Relaxed structures from a DFT study of an O vacancy in amorphous In-Ga-Zn oxide (In:Ga:Zn = 1:2:1)

They can include metastable forms and reference structures, such as a clean host or a free molecule. Learned potentials proposed many of the starting structures, and made any amorphous part.

A periodic cell (Ga36In18O98Zn18, charge +2), relaxed in r2SCAN:
170
Lattice="13.0268 0 0 0 13.0268 0 0 0 13.0268" pbc="T T T"
Ga 3.467 8.053 0.119
O 8.45 12.984 0.124
O 12.867 3.837 0.224
Ga 10.365 8.135 0.271
Ga 1.452 2.906 0.432
O 8.14 5.477 0.522
O 6.969 2.575 0.621
O 4.842 9.086 0.641
Ga 8.589 1.633 0.732
Ga 11.284 3.143 0.97
O 10.012 9.912 0.967
Ga 11.754 10.439 1.015
Ga 12.964 0.516 1.096
Zn 8.653 11.354 1.107
O 0.006 11.702 1.087
Ga 1.37 5.98 1.253
O 1.618 1.326 1.364
O 4.229 2.41 1.519
O 2.204 4.338 1.484
O 2.907 7.025 1.579
O 7.293 9.994 1.673
O 11.683 1.618 1.895
Ga 9.171 5.633 2.006
O 9.728 7.433 1.99
O 10.606 4.481 2.121
Ga 3.766 4.031 2.421
O 5.526 4.577 2.439
O 0.042 6.346 2.407
Zn 5.673 9.033 2.426
In 3.353 0.546 2.488
O 8.492 1.768 2.582
O 6.959 7.558 2.65
Ga 8.427 8.696 2.56
In 6.365 2.353 2.657
O 2.951 11.55 2.703
O 9.712 12.054 2.697
O 5.503 0.374 2.884
O 11.973 9.974 2.869
In 0.905 11.122 3.014
Zn 12.654 8.131 3.141
O 1.349 9.029 3.134
Ga 2.716 7.844 3.233
Ga 6.491 5.916 3.278
O 0.3 0.028 3.631
O 8.201 5.194 3.617
O 4.223 8.749 3.57
Ga 9.198 0.497 3.693
In 11.818 5.18 3.659
Ga 10.48 10.725 3.674
Zn 12.102 1.521 3.771
O 9.151 9.494 4.087
O 3.22 3.904 4.219
O 12.591 3.36 4.263
Ga 6.024 12.56 4.425
O 3.093 0.987 4.476
In 3.454 10.404 4.509
O 2.352 6.704 4.636
O 6.063 2.683 4.707
O 12.109 7.03 4.717
O 5.502 10.853 4.748
O 7.761 0.129 4.798
O 10.636 0.74 4.799
O 5.565 6.321 4.772
Zn 1.417 3.626 4.926
Zn 3.838 5.514 5.132
O 1.585 11.075 5.147
Zn 4.235 2.328 5.207
In 1.407 0.183 5.435
Ga 8.635 4.568 5.372
O 11.07 11.017 5.421
O 10.479 4.937 5.495
Ga 0.774 6.85 5.621
O 8.596 2.787 5.734
Ga 7.134 1.62 5.853
O 5.61 0.334 6.101
O 1.019 2.168 6.152
Zn 11.901 3.453 6.158
O 0.651 5.081 6.154
Zn 10.841 6.767 6.197
In 9.481 9.942 6.274
O 3.723 9.174 6.392
Ga 11.158 12.915 6.372
Ga 6.154 6.438 6.499
O 0.661 8.392 6.533
In 5.861 9.877 6.579
In 0.14 10.377 6.578
O 7.627 5.378 6.754
O 9.452 7.987 6.798
O 7.708 10.833 6.905
O 12.897 12.475 6.893
O 4.438 5.74 7.031
O 11.22 1.711 7.147
O 4.001 2.312 7.177
Zn 3.299 7.354 7.246
O 2.622 0.105 7.396
O 6.292 8.023 7.403
Ga 4.434 0.429 7.469
Zn 9.382 2.298 7.45
Ga 2.125 2.067 7.614
O 7.732 1.107 7.67
O 9.995 12.11 7.68
Ga 8.153 12.33 7.921
O 11.701 9.632 7.964
O 12.279 3.917 8.115
Ga 0.844 4.96 8.112
O 1.669 6.632 8.109
Ga 3.286 9.883 8.098
Zn 4.295 4.137 8.241
O 11.471 6.759 8.156
O 4.836 10.923 8.156
O 1.609 10.486 8.272
O 2.23 3.745 8.364
Zn 0.007 8.092 8.431
Ga 9.938 7.828 8.578
Ga 12.262 2.114 8.656
O 9.289 3.674 8.754
O 6.07 3.544 8.859
Zn 10.777 5.041 8.889
O 0.922 1.498 8.999
In 7.587 4.978 8.974
In 1.289 12.425 8.971
O 3.699 8.306 9.059
O 5.058 0.396 9.191
Zn 5.655 7.951 9.317
In 10.954 11.004 9.316
O 9.078 6.463 9.483
In 6.59 1.751 9.641
O 9.56 9.371 9.553
O 7.597 12.01 9.644
Zn 5.947 10.998 9.73
O 11.206 1.644 10.05
O 3.659 5.052 9.971
O 6.277 6.293 10.062
In 2.341 6.834 10.131
O 12.646 11.969 10.061
O 0.821 5.116 10.185
O 0.637 8.116 10.297
Zn 2.216 3.736 10.381
O 6.511 9.238 10.536
O 2.572 12.386 10.701
Ga 4.254 0.047 10.849
O 8.202 1.35 10.809
In 9.658 2.862 10.786
O 10.828 4.625 10.813
Ga 8.351 9.291 10.913
O 10.282 12.118 11.018
Ga 11.793 0.216 11.102
Ga 4.942 5.639 11.105
O 7.993 4.282 11.156
Ga 8.504 12.556 11.296
O 4.862 11.377 11.499
O 5.109 1.475 11.567
In 9.232 6.002 11.595
O 3.829 7.017 11.706
Zn 2.879 10.785 11.655
In 12.502 5.364 11.761
O 8.045 10.786 12.002
O 2.646 2.927 12.056
O 8.872 8.032 12.124
Ga 0.578 8.416 12.076
O 12.657 1.031 12.415
O 5.304 4.379 12.414
O 2.185 9.288 12.507
O 0.989 6.636 12.604
In 6.203 10.116 12.634
Ga 4.417 2.734 12.671
O 10.985 6.504 12.67
Ga 7.122 4.171 12.793
O 9.852 2.701 12.937
O 12.149 8.999 12.971

A periodic cell (Ga36In18O98Zn18, charge +2), relaxed in HSE06:
170
Lattice="13.0268 0 0 0 13.0268 0 0 0 13.0268" pbc="T T T"
Ga 3.462 8.04 0.112
O 8.452 12.986 0.103
O 12.867 3.823 0.22
Ga 10.374 8.139 0.257
Ga 1.461 2.913 0.447
O 8.152 5.471 0.519
O 6.976 2.585 0.625
O 4.849 9.07 0.6
Ga 8.585 1.628 0.723
O 10.031 9.917 0.949
Ga 11.285 3.141 0.975
Ga 11.772 10.425 1.025
Ga 12.971 0.512 1.073
Zn 8.66 11.349 1.085
O 0.005 11.701 1.118
Ga 1.371 5.983 1.27
O 1.619 1.323 1.36
O 4.225 2.408 1.52
O 2.208 4.343 1.495
O 2.895 7.043 1.587
O 7.289 9.977 1.633
O 11.706 1.618 1.885
Ga 9.178 5.633 2.001
O 9.716 7.435 1.965
O 10.619 4.491 2.123
Ga 3.77 4.023 2.427
O 5.521 4.574 2.437
O 0.048 6.338 2.429
Zn 5.654 9.004 2.388
In 3.336 0.543 2.5
Ga 8.404 8.68 2.52
O 8.475 1.744 2.571
In 6.358 2.326 2.642
O 6.944 7.543 2.624
O 2.934 11.559 2.716
O 9.682 12.043 2.696
O 5.478 0.368 2.885
O 11.961 9.974 2.881
In 0.898 11.131 3.039
O 1.339 9.043 3.147
Ga 2.706 7.863 3.239
Zn 12.656 8.131 3.164
Ga 6.492 5.905 3.27
O 8.209 5.208 3.615
O 4.21 8.779 3.556
O 0.303 0.021 3.662
Ga 9.181 0.484 3.691
In 11.823 5.175 3.667
Ga 10.455 10.716 3.659
Zn 12.096 1.51 3.765
O 9.118 9.479 4.046
O 3.221 3.91 4.219
O 12.586 3.361 4.266
Ga 5.998 12.579 4.436
O 3.08 0.985 4.478
In 3.453 10.415 4.513
O 2.36 6.724 4.643
O 6.06 2.663 4.679
O 12.125 7.015 4.729
O 7.74 0.134 4.792
O 10.619 0.738 4.788
O 5.579 6.319 4.766
O 5.477 10.88 4.784
Zn 1.414 3.624 4.93
Zn 3.845 5.526 5.12
Zn 4.233 2.327 5.199
O 1.599 11.074 5.165
In 1.405 0.178 5.449
Ga 8.635 4.582 5.373
O 10.969 11.016 5.421
O 10.476 4.944 5.489
Ga 0.787 6.85 5.634
O 8.576 2.807 5.745
Ga 7.133 1.627 5.843
O 5.594 0.362 6.106
O 1.024 2.162 6.149
Zn 11.898 3.444 6.156
O 0.67 5.082 6.161
Zn 10.854 6.767 6.204
In 9.391 9.913 6.194
O 3.723 9.186 6.404
Ga 11.139 12.89 6.352
Ga 6.157 6.444 6.492
O 0.672 8.388 6.548
In 5.841 9.892 6.592
In 0.195 10.376 6.635
O 7.627 5.39 6.756
O 9.47 8.001 6.795
O 12.88 12.457 6.849
O 7.694 10.842 6.901
O 4.446 5.747 7.021
O 11.213 1.709 7.135
O 3.988 2.334 7.17
Zn 3.302 7.352 7.256
O 2.624 0.124 7.419
O 6.293 8.036 7.381
Ga 4.428 0.474 7.476
Zn 9.374 2.299 7.452
Ga 2.112 2.069 7.616
O 7.727 1.102 7.657
O 9.998 12.141 7.701
Ga 8.163 12.332 7.919
O 11.768 9.64 8.003
O 12.284 3.913 8.113
Ga 0.852 4.947 8.116
O 1.67 6.617 8.118
Ga 3.305 9.874 8.116
Zn 4.303 4.143 8.241
O 11.454 6.762 8.165
O 4.853 10.898 8.188
O 1.65 10.521 8.297
O 2.225 3.731 8.385
Zn 0 8.079 8.452
Ga 12.247 2.105 8.643
Ga 9.928 7.828 8.577
O 9.288 3.676 8.761
O 6.085 3.538 8.864
Zn 10.785 5.035 8.899
O 0.903 1.489 8.985
In 7.593 4.973 8.978
In 1.32 12.439 9.019
O 3.707 8.291 9.06
O 5.056 0.413 9.194
Zn 5.673 7.947 9.307
In 10.959 11.011 9.289
O 9.069 6.467 9.486
O 9.569 9.375 9.542
In 6.601 1.746 9.628
O 7.595 12.03 9.638
Zn 5.969 10.992 9.747
O 3.659 5.046 9.969
O 6.265 6.277 10.046
O 12.64 11.99 10.03
O 11.203 1.662 10.052
In 2.344 6.821 10.125
O 0.818 5.117 10.2
O 0.664 8.103 10.312
Zn 2.213 3.743 10.397
O 6.53 9.228 10.537
O 2.589 12.398 10.737
O 8.207 1.361 10.793
In 9.659 2.871 10.791
O 10.83 4.627 10.822
Ga 4.275 0.046 10.86
Ga 8.37 9.296 10.906
O 10.282 12.119 10.988
Ga 11.784 0.219 11.079
Ga 4.94 5.633 11.101
O 8.007 4.295 11.162
Ga 8.513 12.563 11.28
O 4.878 11.378 11.513
O 5.11 1.475 11.577
In 9.242 6.006 11.59
O 3.811 6.992 11.71
Zn 2.899 10.797 11.7
In 12.504 5.354 11.772
O 8.043 10.789 11.982
O 2.651 2.935 12.073
O 8.892 8.034 12.107
Ga 0.589 8.403 12.085
O 12.66 0.998 12.397
O 5.313 4.375 12.405
O 2.189 9.282 12.514
O 10.992 6.513 12.649
O 0.974 6.627 12.628
In 6.217 10.104 12.621
Ga 4.421 2.735 12.674
Ga 7.128 4.175 12.791
O 9.858 2.692 12.942
O 12.163 8.996 12.975

A periodic cell (Ga36In18O98Zn18, charge +2), relaxed in r2SCAN:
170
Lattice="13.0268 0 0 0 13.0268 0 0 0 13.0268" pbc="T T T"
O 12.98 3.885 0.187
Ga 3.487 8.24 0.216
Ga 10.455 8.095 0.296
Ga 1.566 2.985 0.37
O 7.025 2.562 0.536
O 8.244 5.433 0.503
Ga 8.664 1.654 0.637
O 10.261 9.986 0.568
Ga 12.039 10.382 0.702
Ga 11.383 3.181 0.803
O 12.409 8.496 0.787
O 4.852 9.254 0.809
Zn 8.807 11.303 0.846
O 0.318 11.749 0.916
O 1.711 1.364 1.266
Ga 1.57 5.995 1.318
O 2.392 4.333 1.46
O 7.424 9.946 1.485
Ga 0.162 0.453 1.604
O 4.368 2.351 1.562
O 11.756 1.6 1.693
O 3.024 7.151 1.718
O 9.749 7.325 1.89
Ga 9.221 5.505 2.013
O 10.727 4.444 2.092
Ga 8.361 8.531 2.306
Ga 3.93 4.043 2.407
O 5.688 4.501 2.404
In 3.432 0.554 2.47
O 8.511 1.74 2.513
In 6.413 2.248 2.585
O 0.302 6.215 2.564
O 6.854 7.548 2.609
Zn 5.748 9.224 2.603
O 9.54 12.014 2.626
Zn 12.678 8.118 2.772
O 11.983 10.213 2.758
O 5.531 0.211 2.919
O 2.866 11.66 2.891
In 0.865 11.038 3.13
O 1.321 9.015 3.248
Ga 6.525 5.89 3.287
Ga 2.845 8.035 3.357
O 0.165 0.077 3.475
Ga 10.402 10.673 3.513
Ga 9.106 0.435 3.649
O 8.243 5.175 3.641
Zn 11.866 1.665 3.667
In 11.886 5.227 3.675
O 4.232 9.138 3.746
O 9.248 9.241 3.756
O 12.71 3.342 4.159
O 3.328 3.967 4.179
O 2.698 1.341 4.26
Ga 6.183 12.221 4.329
Zn 1.606 3.065 4.431
O 6.063 2.54 4.646
O 12.1 7.228 4.589
O 6.617 10.409 4.573
O 10.534 0.871 4.745
O 5.509 6.296 4.723
O 7.69 0.169 4.848
O 2.488 6.963 4.833
In 3.4 10.726 4.771
Zn 4.222 2.295 5.101
Zn 3.755 5.529 5.228
O 10.342 11.056 5.345
O 1.423 11.16 5.257
O 10.514 5.064 5.412
In 1.179 0.23 5.493
Ga 8.701 4.604 5.457
Ga 0.727 7.065 5.48
In 8.665 9.793 5.688
O 4.806 12.137 5.688
Ga 7.192 1.727 5.848
O 8.654 2.817 5.985
Zn 10.791 6.958 6.039
Zn 12.493 3.654 6.125
O 0.633 5.316 6.114
Ga 10.802 12.66 6.132
O 1.005 2.235 6.187
Ga 6.102 6.567 6.437
O 3.665 9.431 6.518
In 5.753 10.053 6.549
O 12.541 12.46 6.622
O 7.554 5.449 6.702
O 9.446 8.182 6.698
O 0.875 8.445 6.671
O 4.138 1.936 6.952
In 0.304 10.47 6.998
O 4.39 5.986 7.067
Zn 3.03 7.555 7.158
O 7.648 10.812 7.173
O 6.312 8.171 7.293
O 2.452 0.085 7.355
Ga 4.455 0.098 7.43
O 9.545 0.214 7.368
O 6.65 0.795 7.39
Ga 2.33 2.1 7.537
Zn 9.678 2.18 7.647
Ga 7.939 12.483 7.827
O 2.542 3.896 7.974
O 12.414 3.932 8.028
Ga 1.025 4.964 7.981
O 11.355 6.821 8.02
O 4.857 11.131 8.237
O 12.016 9.586 8.342
Ga 3.351 10.021 8.306
Zn 4.386 4.488 8.378
O 1.66 6.636 8.364
Ga 9.872 7.949 8.485
Zn 13.014 7.875 8.514
O 9.271 3.816 8.596
O 1.728 10.704 8.604
Zn 10.806 5.068 8.669
O 5.99 3.538 8.908
In 7.546 4.991 8.921
O 11.025 1.877 9.138
O 3.722 8.377 9.079
O 1.393 1.863 9.224
Zn 5.717 7.978 9.218
O 4.504 0.518 9.299
In 1.577 12.734 9.288
O 8.937 6.622 9.411
In 6.311 1.626 9.648
Ga 12.728 2.805 9.648
O 7.397 12.343 9.59
O 9.763 9.341 9.723
O 12.669 12.285 9.702
Zn 6.043 10.978 9.791
O 6.097 6.232 9.904
O 0.687 4.404 10.143
In 11.511 10.566 10.085
O 3.512 5.11 10.151
Zn 2.401 3.473 10.288
In 2.466 7.028 10.285
Ga 11.533 0.515 10.365
O 0.422 7.622 10.517
O 6.603 9.192 10.479
O 8.206 1.49 10.606
In 9.685 2.958 10.644
O 10.932 4.667 10.638
O 10.274 12.258 10.733
Ga 8.422 9.254 10.951
O 8.056 4.394 11.084
Ga 8.5 12.656 11.147
Ga 4.194 12.924 11.071
Ga 4.921 5.683 11.185
O 2.414 12.462 11.207
O 12.351 1.88 11.28
In 9.306 6.087 11.459
O 5.113 11.412 11.461
In 12.652 5.445 11.628
O 5.209 1.341 11.657
O 3.974 7.17 11.815
O 12.675 10.167 11.844
O 8.075 10.848 11.865
O 2.824 2.867 12.08
O 8.829 8.012 12.232
Ga 0.462 8.341 12.248
Zn 1.484 11.1 12.177
O 5.388 4.372 12.4
O 11.112 6.661 12.367
O 1.177 6.506 12.644
O 2.071 9.253 12.596
In 6.224 10.104 12.624
Ga 4.58 2.683 12.686
Ga 7.222 4.18 12.732
O 9.88 2.788 12.848
O 8.581 0.003 13.003

A periodic cell (Ga36In18O98Zn18, charge +2), relaxed in HSE06:
170
Lattice="13.0268 0 0 0 13.0268 0 0 0 13.0268" pbc="T T T"
O 12.922 3.868 0.219
Ga 3.478 8.252 0.22
Ga 10.428 8.099 0.308
Ga 1.516 2.978 0.373
O 6.991 2.571 0.544
O 8.234 5.421 0.52
Ga 8.603 1.622 0.638
O 10.253 9.986 0.598
Ga 12.03 10.386 0.698
Ga 11.329 3.152 0.834
O 12.375 8.5 0.761
O 4.86 9.259 0.772
Zn 8.797 11.308 0.837
O 0.319 11.746 0.909
O 1.69 1.359 1.251
Ga 1.492 5.982 1.281
O 4.32 2.407 1.523
O 2.318 4.331 1.483
O 7.423 9.956 1.481
Ga 0.156 0.432 1.607
O 11.757 1.584 1.71
O 2.94 7.129 1.658
O 9.71 7.364 1.928
Ga 9.202 5.534 2.036
O 10.684 4.439 2.104
In 3.396 0.588 2.44
Ga 3.889 4.069 2.388
O 5.654 4.535 2.403
Ga 8.323 8.572 2.36
O 8.466 1.741 2.506
O 0.205 6.215 2.508
In 6.38 2.312 2.586
O 6.826 7.585 2.647
Zn 5.678 9.271 2.613
O 9.515 12.035 2.633
O 11.972 10.249 2.74
Zn 12.601 8.112 2.759
O 5.473 0.349 2.882
O 2.881 11.682 2.859
O 1.22 8.993 3.244
In 0.893 11.023 3.152
Ga 6.507 5.917 3.287
Ga 2.708 7.972 3.306
O 0.203 0.066 3.475
Ga 10.392 10.702 3.49
Ga 9.075 0.452 3.647
O 8.221 5.194 3.65
O 4.089 9.026 3.64
Zn 11.897 1.65 3.676
In 11.87 5.205 3.675
O 9.154 9.343 3.833
O 2.713 1.365 4.244
O 12.72 3.347 4.159
O 3.336 3.976 4.171
Ga 6.056 12.391 4.327
Zn 1.617 3.066 4.408
O 6.028 10.553 4.376
O 12.087 7.193 4.62
O 10.54 0.84 4.712
O 6.075 2.563 4.664
O 5.527 6.288 4.746
O 2.395 6.854 4.741
In 3.555 10.709 4.68
O 7.647 0.196 4.827
Zn 4.231 2.315 5.119
Zn 3.764 5.561 5.203
O 1.553 11.16 5.237
O 10.553 11.02 5.338
O 10.511 5.018 5.402
In 1.282 0.219 5.476
Ga 8.694 4.602 5.458
Ga 0.714 7.05 5.494
O 4.726 12.368 5.707
Ga 7.222 1.76 5.851
In 9.05 9.704 5.882
O 8.69 2.824 5.984
Zn 12.527 3.619 6.144
Ga 10.91 12.671 6.099
O 1.027 2.232 6.166
O 0.528 5.344 6.209
Zn 10.908 6.795 6.161
Ga 6.113 6.563 6.451
O 3.743 9.431 6.458
In 5.835 10.018 6.468
O 12.643 12.469 6.586
O 7.559 5.439 6.721
O 0.95 8.437 6.664
O 9.544 8.027 6.814
O 7.713 10.894 6.83
O 4.12 2.02 6.989
In 0.407 10.479 6.963
O 4.381 6.019 7.055
Zn 3.016 7.571 7.185
O 9.644 0.191 7.33
O 6.378 8.174 7.277
O 2.456 0.14 7.385
Ga 4.416 0.166 7.393
O 6.789 0.861 7.435
Ga 2.298 2.14 7.554
Zn 9.676 2.137 7.697
Ga 8.013 12.47 7.749
O 2.482 3.923 8.031
O 12.384 3.844 8.061
Ga 0.951 4.976 8.054
O 11.429 6.738 8.144
Ga 3.44 10.034 8.234
O 4.989 11.049 8.178
O 12.068 9.632 8.293
Zn 4.337 4.539 8.372
O 1.647 6.633 8.393
Zn 0.03 7.919 8.526
O 1.824 10.735 8.543
O 9.234 3.766 8.635
Ga 9.948 7.833 8.605
Zn 10.817 4.968 8.762
O 5.957 3.595 8.891
In 7.539 4.989 8.933
O 3.736 8.384 9.041
O 1.393 1.859 9.236
Zn 5.73 7.995 9.21
O 4.625 0.435 9.253
O 10.986 1.856 9.293
In 1.584 12.732 9.288
O 8.96 6.544 9.475
O 7.666 12.058 9.482
In 6.283 1.705 9.591
Ga 12.732 2.759 9.703
O 12.687 12.284 9.689
O 9.829 9.282 9.753
Zn 6.105 10.982 9.77
O 6.101 6.245 9.903
In 11.555 10.56 10.066
O 0.617 4.42 10.156
O 3.498 5.154 10.154
Zn 2.365 3.534 10.288
In 2.468 7.078 10.28
Ga 11.589 0.486 10.469
O 8.137 1.397 10.518
O 0.483 7.75 10.499
O 6.63 9.173 10.493
In 9.591 2.906 10.67
O 10.879 4.593 10.724
O 10.345 12.225 10.827
Ga 8.448 9.239 10.953
Ga 4.237 12.927 11.046
O 8.012 4.359 11.117
Ga 8.532 12.588 11.104
Ga 4.91 5.72 11.178
O 2.471 12.426 11.172
O 12.499 1.808 11.333
In 9.28 6.037 11.524
O 5.242 11.484 11.454
O 5.131 1.434 11.575
In 12.589 5.389 11.69
O 3.958 7.201 11.803
O 12.672 10.191 11.846
O 8.104 10.812 11.875
O 2.763 2.932 12.081
O 8.833 7.99 12.229
Ga 0.458 8.362 12.247
Zn 1.491 11.117 12.2
O 5.351 4.413 12.407
O 11.076 6.631 12.405
O 1.107 6.493 12.607
O 2.058 9.267 12.633
In 6.247 10.092 12.612
Ga 4.514 2.73 12.664
O 9.86 2.713 12.849
Ga 7.169 4.192 12.761
O 8.534 13.021 12.962

A periodic cell (Ga36In18O98Zn18), relaxed in r2SCAN:
170
Lattice="13.0268 0 0 0 13.0268 0 0 0 13.0268" pbc="T T T"
O 12.751 3.898 0.126
Ga 3.426 7.987 0.066
O 8.559 12.909 0.127
Ga 1.213 2.734 0.211
Ga 10.347 8.164 0.221
O 3.2 12.683 0.178
O 8.134 5.391 0.395
O 4.939 8.91 0.449
O 7.021 2.533 0.551
Zn 2.346 11.023 0.625
Ga 8.615 1.565 0.721
O 10.164 9.951 0.718
O 12.389 8.516 0.784
Ga 11.956 10.377 0.755
Ga 11.248 3.164 0.958
O 2.255 4.282 1.066
Ga 1.389 5.892 1.108
Zn 8.73 11.238 1.069
O 0.252 11.687 1.125
O 4.235 2.375 1.331
Ga 13.021 0.52 1.504
O 2.934 6.932 1.579
O 7.349 9.854 1.58
O 1.457 1.732 1.793
O 9.645 7.316 1.798
O 11.516 1.595 1.896
Ga 9.086 5.523 1.945
In 3.385 0.476 2.15
Ga 3.736 4.046 2.115
O 5.504 4.54 2.144
O 10.629 4.531 2.08
Zn 5.653 8.925 2.252
O 0.313 6.162 2.518
Ga 8.389 8.545 2.475
O 8.422 1.63 2.568
In 6.319 2.367 2.552
O 2.757 11.462 2.62
O 6.898 7.472 2.662
Zn 12.699 8.136 2.673
O 5.416 0.403 2.851
O 11.893 10.144 2.855
O 9.407 11.761 2.923
Ga 6.33 5.822 3.153
In 0.7 11.049 3.231
Ga 2.686 7.718 3.252
O 1.367 8.991 3.341
O 7.991 4.999 3.4
O 4.208 8.709 3.431
O 0.109 0.097 3.528
Ga 9.033 0.329 3.717
Zn 1.518 2.755 3.716
In 11.835 5.287 3.688
Zn 11.754 1.629 3.814
O 3.121 3.92 3.86
Ga 10.399 10.524 3.868
O 9.31 9.003 4.021
O 12.646 3.357 4.1
O 2.859 1.201 4.154
O 12.045 7.384 4.39
In 3.417 10.298 4.436
Ga 5.872 12.677 4.442
O 6.02 2.737 4.619
O 5.354 6.13 4.632
O 10.445 0.727 4.838
O 5.418 10.946 4.758
O 7.589 0.195 4.855
O 2.319 6.83 4.869
O 10.149 5.577 5
Zn 4.187 2.295 5.142
Zn 3.604 5.277 5.144
Zn 10.211 7.556 5.133
Ga 8.553 4.7 5.208
O 1.678 11.2 5.184
In 1.363 0.26 5.317
Ga 0.535 7.182 5.475
O 8.63 2.938 5.635
O 11.022 10.976 5.553
Ga 7.139 1.785 5.804
O 5.248 0.573 5.988
O 1.07 2.238 6.031
Zn 12.674 3.575 6.086
O 0.141 5.51 6.177
Ga 6.007 6.464 6.32
O 3.698 9.204 6.318
Ga 11.15 12.965 6.384
In 6.057 9.93 6.476
O 7.488 5.404 6.623
O 0.554 8.589 6.636
O 12.935 12.642 6.688
In 0.346 10.633 6.814
O 3.631 3.077 6.879
O 9.783 8.222 6.881
O 4.345 5.843 6.954
Zn 3.11 7.398 6.957
O 7.824 10.917 6.978
O 11.323 1.712 7.195
O 6.318 8.043 7.207
In 9.901 10.245 7.213
Zn 9.499 2.35 7.28
Ga 2.232 2.092 7.447
O 2.739 0.28 7.517
O 7.769 1.223 7.518
Ga 4.552 12.893 7.526
O 10.053 12.297 7.746
O 4.869 11.008 7.944
Ga 8.206 12.507 7.916
O 12.178 4.009 8.014
Ga 0.193 5.586 8.115
O 1.675 6.684 8.081
Ga 3.372 9.841 8.059
Zn 4.413 4.295 8.161
O 11.938 10.015 8.286
O 1.833 10.715 8.404
Ga 12.365 2.239 8.639
O 11.731 6.751 8.628
Ga 10.095 7.672 8.584
Zn 0.076 8.35 8.575
O 9.236 3.605 8.701
O 6.034 3.454 8.804
In 7.526 4.906 8.835
Zn 10.641 4.96 8.909
O 1.208 2.256 8.973
O 3.751 8.286 8.967
O 5.418 0.19 9.053
Zn 5.696 7.98 9.173
O 9.036 6.381 9.337
O 9.775 9.313 9.496
O 7.912 11.952 9.632
In 2.036 12.465 9.643
Zn 6.048 11.323 9.695
In 6.436 1.742 9.838
O 3.464 4.843 9.815
O 6.086 6.193 9.809
O 0.715 5.15 10.025
O 13.023 12.543 10.004
In 2.313 6.857 10.07
In 11.648 10.877 10.134
O 11.522 1.99 10.236
Zn 1.936 3.635 10.243
O 6.608 9.298 10.284
O 0.774 8.233 10.371
Ga 8.429 9.314 10.743
O 8.213 1.325 10.803
In 9.619 2.847 10.759
O 10.711 4.641 10.854
Ga 4.808 5.517 10.918
O 7.907 4.275 11.044
Ga 12.101 0.549 11.239
O 10.598 12.405 11.171
Ga 8.699 12.534 11.285
O 4.967 1.402 11.448
O 5.182 11.444 11.433
In 9.137 6.045 11.518
Ga 3.962 12.816 11.504
O 3.758 6.897 11.634
In 12.452 5.451 11.658
O 2.465 2.747 11.881
O 12.393 10.115 11.895
O 8.184 10.749 11.916
O 8.709 8.043 12.061
O 5.23 4.27 12.213
O 11.004 6.835 12.194
Ga 0.467 8.564 12.187
In 6.282 10.015 12.443
Ga 4.231 2.679 12.498
O 0.977 6.633 12.508
O 0.017 1.141 12.693
Ga 7.046 4.113 12.688
O 9.86 2.64 12.903
O 2.103 9.275 12.89
